Relaxed structures from a DFT study of these cases:
- the sublimation Ga2(C8H14BO)2(tBu)4(s) → Ga2(C8H14BO)2(tBu)4(g) (C8H14BO has SMILES [O-]B1C2CCCC1CCC2); molecular crystal, 1 formula unit per primitive cell
- the sublimation 1/2 Ga2(C8H14BO)2(tBu)4(s) → GaBC16H32O(g) (C8H14BO has SMILES [O-]B1C2CCCC1CCC2); molecular crystal, 1 formula unit per primitive cell
- solid Ga2(C8H14BO)2(tBu)4 (C8H14BO has SMILES [O-]B1C2CCCC1CCC2); molecular crystal, 1 formula unit per primitive cell
- gaseous Ga2(C8H14BO)2(tBu)4 (C8H14BO has SMILES [O-]B1C2CCCC1CCC2); 1 formula unit per primitive cell
- gaseous GaBC16H32O, the monomer of Ga2(C8H14BO)2(tBu)4 (C8H14BO has SMILES [O-]B1C2CCCC1CCC2); 1 formula unit per primitive cell

They can include metastable forms, forms that only their symmetry keeps from distorting, and reference structures, such as a clean host or a free molecule. Many lattices were held, and may come from another functional.

The crystal (2 B, 32 C, 2 Ga, 64 H and 2 O atoms), relaxed in rev-vdW-DF2 with the lattice free:
102
Lattice="9.0747 -0.0936 -0.0335 2.1173 9.6952 -0.0262 3.856 2.7424 9.1455" pbc="T T T"
C 4.821 2.399 0.025
H 7.458 9.368 -0.021
H 6.866 0.589 0.053
C 2.715 9.024 0.146
H 2.982 5.534 0.17
C 4.246 9.291 0.155
H 10.323 7.356 0.275
C 2.329 7.585 0.498
H 4.032 1.897 0.606
H 9.177 2.643 0.63
H 6.517 6.741 0.569
H 5.658 2.602 0.723
H 7.6 4.441 0.69
C 5.444 6.604 0.796
H 11.289 9.631 0.807
H 5.336 5.554 1.135
H 7.821 1.982 1.544
H 1.988 3.455 1.456
H 9.767 5.324 1.538
C 4.906 9.024 1.534
H 5.913 9.48 1.518
C 8.622 2.738 1.583
H 2.455 7.425 1.579
C 7.976 4.132 1.681
C 5.055 7.546 1.945
H 2.573 1.993 2.246
C 8.924 5.199 2.24
H 7.086 4.074 2.335
H 8.405 6.175 2.262
H 4.347 9.561 2.325
C 1.988 2.911 2.42
H 4.131 7.185 2.42
H 8.289 8.92 2.43
H 9.831 9.804 2.421
H 5.826 7.48 2.734
C 9.592 2.435 2.768
H 11.342 5.742 2.914
H 9.551 1.35 2.987
C 9.162 9.202 3.056
H 3.74 3.955 3.176
H 4.794 1.06 3.327
H 6.203 2.147 3.251
H 9.689 8.271 3.314
C 2.692 3.77 3.473
C 9.488 4.87 3.672
C 11.044 5.01 3.686
C 5.669 1.432 3.899
B 9.134 3.351 3.984
H 11.906 8.542 3.951
H 5.982 4.288 4.133
C 8.675 9.957 4.299
H 2.742 3.202 4.421
H 9.068 5.588 4.399
H 6.978 5.744 4.392
H 5.204 5.85 4.481
H 7.005 8.579 4.539
H 11.383 5.43 4.646
H 4.194 10.668 4.56
C 6.075 5.209 4.727
H 5.279 1.988 4.767
C 11.877 8.304 5.028
O 8.502 2.87 5.104
C 7.844 8.984 5.141
H 10.988 7.676 5.212
H 3.694 7.774 5.281
H 8.442 8.122 5.488
Ga 10.205 10.613 5.458
C 13.174 10.343 5.6
C 11.891 9.563 5.907
H 4.98 9.823 5.91
H 7.405 9.473 6.024
H 4.588 3.296 6.204
H 3.923 4.948 6.243
C 6.085 4.924 6.231
H 13.249 11.293 6.154
H 10.654 4.516 6.391
C 4.742 4.305 6.622
Ga 7.677 3.768 6.746
H 5.415 6.947 6.672
H 9.763 6.02 6.759
H 7.18 6.761 6.789
C 6.222 6.254 6.987
O 9.341 11.508 7.075
C 10.205 5.109 7.204
C 11.896 9.116 7.374
H 11.032 8.473 7.609
H 12.81 8.52 7.58
H 10.284 2.415 7.741
H 4.622 4.245 7.714
H 6.493 9.185 7.844
H 11.034 5.436 7.866
H 8.858 8.821 7.889
C 9.182 4.291 7.998
H 6.127 6.119 8.077
H 11.89 9.964 8.077
B 8.71 11.06 8.21
H 6.17 11.997 8.288
C 9.875 3.043 8.547
C 8.483 9.549 8.634
H 8.286 6.118 8.842
C 6.966 9.27 8.839
H 6.138 3.411 9.088

A free molecule (2 B, 32 C, 2 Ga, 64 H and 2 O atoms), relaxed in rev-vdW-DF2:
102
pbc="F F F"
H -0.311 -0.72 -3.848
H 1.118 -1.691 -4.263
H 1.27 -0.332 -3.127
H 1.505 -3.593 -1.143
H 2.345 -2.043 -1.393
H 2.174 -3.195 -2.739
H -1.564 -2.864 -3.156
H -0.756 -4.04 -2.086
H -0.109 -3.724 -3.712
H -2.692 -3.651 -1.003
H -3.572 -3.523 0.536
H -1.819 -3.819 0.54
H -3.497 -1.36 -1.823
H -3.467 0.021 -0.696
H -4.52 -1.374 -0.366
H -2.435 -0.168 1.581
H -1.763 -1.705 2.164
H -3.518 -1.536 1.925
H 1.943 3.792 -0.691
H 3.686 3.503 -0.493
H 2.662 3.762 0.936
H 3.357 1.55 2.035
H 4.528 1.461 0.697
H 3.452 0.084 1.025
H 2.06 1.568 -2.126
H 2.623 0.066 -1.351
H 3.774 1.38 -1.688
H -1.12 0.497 3.201
H -1.175 2.016 4.126
H 0.383 1.211 3.835
H -1.775 3.389 0.758
H -2.435 1.821 1.275
H -2.389 3.187 2.413
H 0.43 4.245 1.602
H 1.334 3.352 2.854
H -0.224 4.114 3.251
H 0.701 1.622 -3.869
H 0.435 2.856 -5.098
H -3.361 2.594 -0.76
H -4.347 3.599 -1.824
H 3.029 -4.002 3.611
H 4.349 -3.6 2.531
H -0.24 -3.46 4.934
H 1.449 -3.793 4.613
H -0.18 4.523 -3.482
H 1.152 3.647 -2.728
H -1.361 1.155 -5.166
H -2.027 2.724 -4.721
H -2.274 4.423 -2.972
H -2.258 4.79 -1.25
H -3.846 2.25 -3.761
H -4.124 1.1 -2.456
H 3.873 -1.296 2.494
H 3.637 -1.742 4.182
H 2.426 -4.813 1.409
H 2.901 -3.294 0.641
H 1.312 -1.468 5.233
H -0.088 -1.188 4.197
H -0.891 -3.575 2.678
H 0.272 -4.889 2.833
H -0.317 3.595 -0.92
H -2.124 0.189 -3.214
H 1.926 -0.14 3.238
H 0.442 -3.521 0.711
B -1.085 1.666 -1.837
B 1.072 -1.622 1.764
O -0.562 0.8 -0.91
O 0.586 -0.742 0.828
C 0.611 -1.155 -3.436
C 1.657 -2.769 -1.856
C -0.582 -3.248 -2.83
C -2.622 -3.266 0.025
C -3.526 -1.076 -0.757
C -2.527 -1.261 1.508
C 2.69 3.289 -0.056
C 3.5 1.183 1.004
C 2.738 1.161 -1.36
C -0.591 1.445 3.377
C -1.831 2.682 1.599
C 0.325 3.564 2.462
C 0.037 2.459 -4.149
C -3.405 3.025 -1.778
C 3.297 -3.356 2.763
C 0.579 -3.245 4.225
C 0.105 3.543 -3.058
C -1.378 1.907 -4.358
C -2.204 3.958 -1.973
C -3.433 1.882 -2.805
C 3.214 -1.871 3.167
C 2.429 -3.715 1.548
C 0.869 -1.735 4.254
C 0.181 -3.785 2.837
C -0.818 3.232 -1.836
C -2.016 1.277 -3.066
C 1.799 -1.231 3.113
C 0.965 -3.197 1.632
C 0.333 -2.136 -2.294
C -2.418 -1.745 0.062
C 2.484 1.77 0.019
C -0.442 2.281 2.103
Ga -0.624 -1.229 -0.736
Ga 0.623 1.295 0.67

A free molecule (2 B, 32 C, 2 Ga, 64 H and 2 O atoms), relaxed in rev-vdW-DF2:
102
pbc="F F F"
H 1.191 -3.913 1.086
H 2.917 -3.566 1.358
H 2.108 -2.948 -0.102
H 2.579 0.103 2.061
H 2.878 -0.584 0.452
H 3.711 -1.257 1.873
H 0.828 -2.984 3.447
H 1.238 -1.293 3.836
H 2.529 -2.494 3.605
H -1.427 -3.806 1.838
H -2.901 -3.374 2.735
H -1.309 -2.92 3.381
H -2.67 -2.722 -0.11
H -3.065 -0.99 -0.111
H -3.985 -2.114 0.916
H -2.723 0.347 2.172
H -1.992 -0.5 3.56
H -3.609 -0.965 2.985
H 2.102 -0.477 -3.147
H 2.782 -0.603 -1.511
H 3.661 0.287 -2.775
H 1.051 1.689 -3.993
H 2.711 2.306 -3.823
H 1.358 3.2 -3.096
H 3.079 1.66 -0.129
H 2.468 3.179 -0.832
H 3.855 2.351 -1.574
H -0.752 4.032 -1.048
H -2.25 4.066 -2.005
H -0.713 3.634 -2.785
H -2.812 0.958 -0.071
H -2.123 2.469 0.557
H -3.486 2.522 -0.584
H -2.568 0.359 -2.535
H -1.637 1.402 -3.642
H -3.203 1.955 -2.998
H 2.136 -2.697 -2.448
H 2.293 -4.044 -3.577
H -2.962 -1.955 -2.288
H -3.543 -2.996 -3.589
H -0.181 4.394 4.292
H -1.834 4.46 3.717
H 3.193 3.199 4.079
H 1.68 4.051 4.304
H 0.249 -3.306 -4.789
H 1.462 -2.029 -4.755
H 1.229 -4.624 -1.326
H 0.291 -5.127 -2.731
H -1.64 -2.471 -5.003
H -2.217 -0.942 -4.341
H -1.646 -4.564 -3.223
H -2.597 -4.364 -1.753
H -1.957 2.097 3.342
H -1.221 2.311 4.932
H -0.029 5.312 2.078
H -1.25 4.21 1.444
H 1.303 1.867 5.23
H 2.187 1.069 3.93
H 2.842 2.885 1.731
H 2.443 4.57 2.074
H -0.018 -0.579 -3.75
H -0.738 -3.676 -0.582
H -0.113 0.511 3.637
H 0.833 3.545 0.492
B -0.336 -1.894 -1.928
B 0.322 1.815 1.847
O -0.167 -0.939 -0.956
O 0.153 0.862 0.877
C 1.968 -3.138 0.974
C 2.749 -0.836 1.514
C 1.536 -2.168 3.235
C -1.891 -3.016 2.452
C -2.973 -1.881 0.528
C -2.603 -0.636 2.654
C 2.652 0.071 -2.371
C 1.745 2.189 -3.294
C 2.879 2.187 -1.075
C -1.296 3.52 -1.859
C -2.544 1.99 -0.34
C -2.277 1.4 -2.743
C 1.553 -3.397 -3.076
C -2.627 -2.65 -3.08
C -0.867 3.953 3.555
C 2.14 3.222 3.749
C 0.763 -2.595 -4.117
C 0.642 -4.24 -2.173
C -1.73 -1.891 -4.068
C -1.905 -3.838 -2.432
C -1.042 2.453 3.849
C -0.382 4.264 2.125
C 1.474 1.887 4.136
C 2.104 3.53 2.242
C -0.299 -1.616 -3.494
C -0.598 -3.439 -1.652
C 0.148 1.56 3.398
C 0.718 3.32 1.569
C 1.626 -1.853 1.735
C -2.011 -1.68 1.702
C 1.959 1.385 -2.002
C -1.591 2.048 -1.536
Ga -0.152 -1.131 1.075
Ga 0.141 1.069 -1.138

A free molecule (1 B, 16 C, 1 Ga, 32 H and 1 O atoms), relaxed in rev-vdW-DF2:
51
pbc="F F F"
H 1.756 4.101 -0.342
H 2.146 4.229 1.389
H 0.495 3.793 0.886
H 1.991 0.553 2.19
H 0.624 1.683 2.364
H 2.265 2.181 2.857
H 3.701 2.431 -0.632
H 3.791 0.975 0.393
H 4.071 2.583 1.101
H 2.991 -0.327 -2.15
H 2.169 -0.849 -3.64
H 1.565 -1.397 -2.059
H 2.721 2.124 -2.897
H 1.109 2.758 -3.324
H 1.904 1.564 -4.375
H -0.962 1.211 -3.18
H -0.773 -0.478 -2.665
H -0.128 0.046 -4.243
H -2.316 -2.948 2.643
H -1.765 -1.964 3.983
H -2.884 -3.522 -0.86
H -2.733 -3.511 0.885
H -2.547 0.077 3.019
H -3.852 -1.094 2.801
H 0.087 -2.819 2.452
H 0.099 -1.083 2.782
H -4.418 -1.874 0.337
H -3.457 -1.203 -0.985
H -0.813 -2.398 -1.213
H -0.486 -3.622 0.019
H -3.452 0.405 0.81
H 0.618 -1.398 0.448
O -0.874 0.913 -0.004
B -1.329 -0.248 0.516
Ga 0.835 1.216 -0.639
C 1.561 3.65 0.646
C 1.691 1.61 2.1
C 3.459 2.026 0.364
C 2.001 -0.535 -2.59
C 1.739 1.853 -3.318
C -0.272 0.352 -3.188
C -1.869 -1.973 2.884
C -2.539 -2.905 -0.012
C -2.827 -0.841 2.467
C -0.464 -1.878 2.258
C -3.383 -1.616 0.039
C -1.023 -2.67 -0.16
C -2.826 -0.495 0.956
C -0.447 -1.55 0.743
C 1.972 2.171 0.703
C 1.08 0.694 -2.558

A free molecule (1 B, 16 C, 1 Ga, 32 H and 1 O atoms), relaxed in rev-vdW-DF2:
51
pbc="F F F"
H 1.323 -1.71 -4.441
H 0.635 -0.173 -3.863
H -0.429 -1.575 -4.166
H 2.28 -0.209 -1.877
H 2.95 -1.736 -2.51
H 2.38 -1.645 -0.826
H -0.32 -3.63 -2.611
H 0.815 -3.655 -1.237
H 1.43 -3.745 -2.904
H -1.684 -3.251 0.359
H -3.23 -2.666 1.016
H -1.714 -1.853 1.468
H -3.349 -1.486 -2.565
H -4.185 -2.446 -1.324
H -2.656 -3.035 -2.016
H -4.219 -0.459 0.256
H -3.387 0.546 -0.96
H -2.713 0.398 0.675
H 2.534 2.519 2.878
H 3.856 2.198 1.776
H -0.96 2.579 3.726
H 0.783 2.666 3.586
H 2.644 2.93 -0.148
H 2.345 4.141 1.102
H 2.654 0.12 2.636
H 2.849 0.228 0.883
H -0.104 4.332 2.083
H -1.336 3.232 1.456
H -1.121 0.531 2.517
H 0.231 0.32 3.635
H 0.316 3.539 -0.272
H 0.636 -0.616 1.331
O -0.193 0.9 -0.855
B 0.355 1.37 0.286
Ga -0.619 -0.863 -1.213
C 0.555 -1.269 -3.774
C 2.169 -1.304 -1.853
C 0.662 -3.273 -2.261
C -2.243 -2.34 0.632
C -3.186 -2.128 -1.684
C -3.224 -0.156 -0.127
C 2.757 2.151 1.867
C -0.123 2.38 3.033
C 2.132 3.092 0.819
C 2.317 0.679 1.742
C -0.282 3.278 1.792
C -0.087 0.869 2.728
C 0.612 2.901 0.581
C 0.798 0.471 1.519
C 0.784 -1.748 -2.332
C -2.438 -1.395 -0.563
